Relaxed surfaces of Mn3Pt (P63/mmc)

Miller indices refer to the conventional cell with roughly a = 5.5 Å, c = 4.5 Å. A slab's termination, or an adsorbate's site, needn't be the most stable one. Unless it was free, the lattice is the bulk crystal's, which may come from another functional.

A (0001) slab with N added as an adsorbate (36 Mn, 1 N and 12 Pt atoms, net moment 43.1 μB), relaxed in RPBE with the first 24 atoms held:
49
Lattice="0 9.4313 0 -8.1741 4.7157 0 0 0 21.0089" pbc="T T F"
Mn -1.359 0.884 5.854
Pt -5.449 3.215 5.933
Mn -2.725 3.242 5.949
Pt 0 3.215 5.933
Mn -6.815 5.599 5.854
Mn -4.084 5.599 5.854
Mn -1.366 5.599 5.854
Pt -2.725 7.931 5.933
Mn -5.449 7.958 5.949
Mn 0 7.958 5.949
Mn -6.809 10.315 5.854
Mn -4.09 10.315 5.854
Mn 0 1.534 8.133
Mn -4.092 3.871 8.133
Mn -1.358 3.871 8.133
Mn -2.725 6.25 8.133
Pt -5.449 6.252 8.133
Pt 0 6.252 8.133
Mn -6.816 8.587 8.133
Mn -4.082 8.587 8.133
Mn -1.367 8.587 8.133
Mn -5.449 10.965 8.133
Pt -2.725 10.967 8.133
Mn -6.807 13.303 8.133
Mn -1.354 0.85 10.357
Pt -5.449 3.192 10.369
Mn -2.714 3.195 10.357
Mn -6.813 5.559 10.352
Mn -4.086 5.559 10.352
Mn -1.371 5.566 10.357
Pt -8.162 7.934 10.393
Mn -5.449 7.917 10.368
Pt -2.736 7.934 10.393
Mn -0.011 7.911 10.357
Mn -6.807 10.287 10.371
Mn -4.091 10.287 10.371
Pt -5.449 6.139 12.543
Mn -8.159 6.201 12.547
Mn -2.74 6.201 12.547
Pt -0.033 6.228 12.538
Pt -2.692 10.944 12.538
Mn -4.076 3.812 12.622
Mn -5.449 10.911 12.625
Mn -6.822 13.244 12.622
Mn -1.351 3.842 12.66
Mn -6.793 8.514 12.678
Mn -4.105 8.514 12.678
Mn -1.374 8.558 12.66
N -5.449 9.369 13.597

A (0001) slab with O added as an adsorbate (36 Mn, 1 O and 12 Pt atoms, net moment 42.7 μB), relaxed in RPBE with the first 24 atoms held:
49
Lattice="0 9.4313 0 -8.1741 4.7157 0 0 0 21.0089" pbc="T T F"
Mn -1.359 0.884 5.854
Pt -5.449 3.215 5.933
Mn -2.725 3.242 5.949
Pt 0 3.215 5.933
Mn -6.815 5.599 5.854
Mn -4.084 5.599 5.854
Mn -1.366 5.599 5.854
Pt -2.725 7.931 5.933
Mn -5.449 7.958 5.949
Mn 0 7.958 5.949
Mn -6.809 10.315 5.854
Mn -4.09 10.315 5.854
Mn 0 1.534 8.133
Mn -4.092 3.871 8.133
Mn -1.358 3.871 8.133
Mn -2.725 6.25 8.133
Pt -5.449 6.252 8.133
Pt 0 6.252 8.133
Mn -6.816 8.587 8.133
Mn -4.082 8.587 8.133
Mn -1.367 8.587 8.133
Mn -5.449 10.965 8.133
Pt -2.725 10.967 8.133
Mn -6.807 13.303 8.133
Mn -2.717 3.206 10.348
Mn -0.008 7.921 10.348
Mn -1.354 0.859 10.354
Pt -5.449 3.193 10.385
Mn -6.814 5.564 10.35
Mn -4.084 5.564 10.35
Mn -1.37 5.575 10.354
Pt -8.162 7.942 10.398
Mn -5.449 7.927 10.357
Pt -2.737 7.942 10.398
Mn -6.814 10.291 10.361
Mn -4.085 10.291 10.361
Mn -8.16 6.216 12.545
Pt -5.449 6.166 12.539
Mn -2.739 6.216 12.545
Pt -0.034 6.256 12.533
Pt -2.691 10.971 12.533
Mn -4.073 3.843 12.633
Mn -5.449 10.933 12.639
Mn -6.826 13.274 12.633
Mn -1.358 3.863 12.653
Mn -6.805 8.54 12.674
Mn -4.093 8.54 12.674
Mn -1.366 8.579 12.653
O -5.449 9.377 13.721

A (0001) slab (36 Mn and 12 Pt atoms, net moment 42.5 μB), relaxed in RPBE with the first 24 atoms held:
48
Lattice="0 9.4313 0 -8.1741 4.7157 0 0 0 21.0089" pbc="T T F"
Mn -1.359 0.884 5.854
Pt -5.449 3.215 5.933
Mn -2.725 3.242 5.949
Pt 0 3.215 5.933
Mn -6.815 5.599 5.854
Mn -4.084 5.599 5.854
Mn -1.366 5.599 5.854
Pt -2.725 7.931 5.933
Mn -5.449 7.958 5.949
Mn 0 7.958 5.949
Mn -6.809 10.315 5.854
Mn -4.09 10.315 5.854
Mn 0 1.534 8.133
Mn -4.092 3.871 8.133
Mn -1.358 3.871 8.133
Mn -2.725 6.25 8.133
Pt -5.449 6.252 8.133
Pt 0 6.252 8.133
Mn -6.816 8.587 8.133
Mn -4.082 8.587 8.133
Mn -1.367 8.587 8.133
Mn -5.449 10.965 8.133
Pt -2.725 10.967 8.133
Mn -6.807 13.303 8.133
Mn -1.359 0.844 10.364
Pt -5.449 3.201 10.378
Mn -2.724 3.189 10.354
Pt 0 3.201 10.377
Mn -6.814 5.559 10.365
Mn -4.085 5.559 10.365
Mn -1.365 5.56 10.364
Mn -5.449 7.906 10.354
Pt -2.725 7.917 10.377
Mn 0 7.905 10.354
Mn -6.81 10.275 10.365
Mn -4.089 10.275 10.365
Mn 0 1.481 12.551
Mn -4.082 3.84 12.646
Mn -1.368 3.841 12.647
Pt -5.449 6.227 12.559
Mn -2.725 6.196 12.551
Pt 0 6.226 12.559
Mn -6.807 8.556 12.648
Mn -4.092 8.556 12.648
Mn -1.357 8.557 12.647
Mn -5.449 10.911 12.552
Pt -2.725 10.942 12.559
Mn -6.817 13.271 12.646
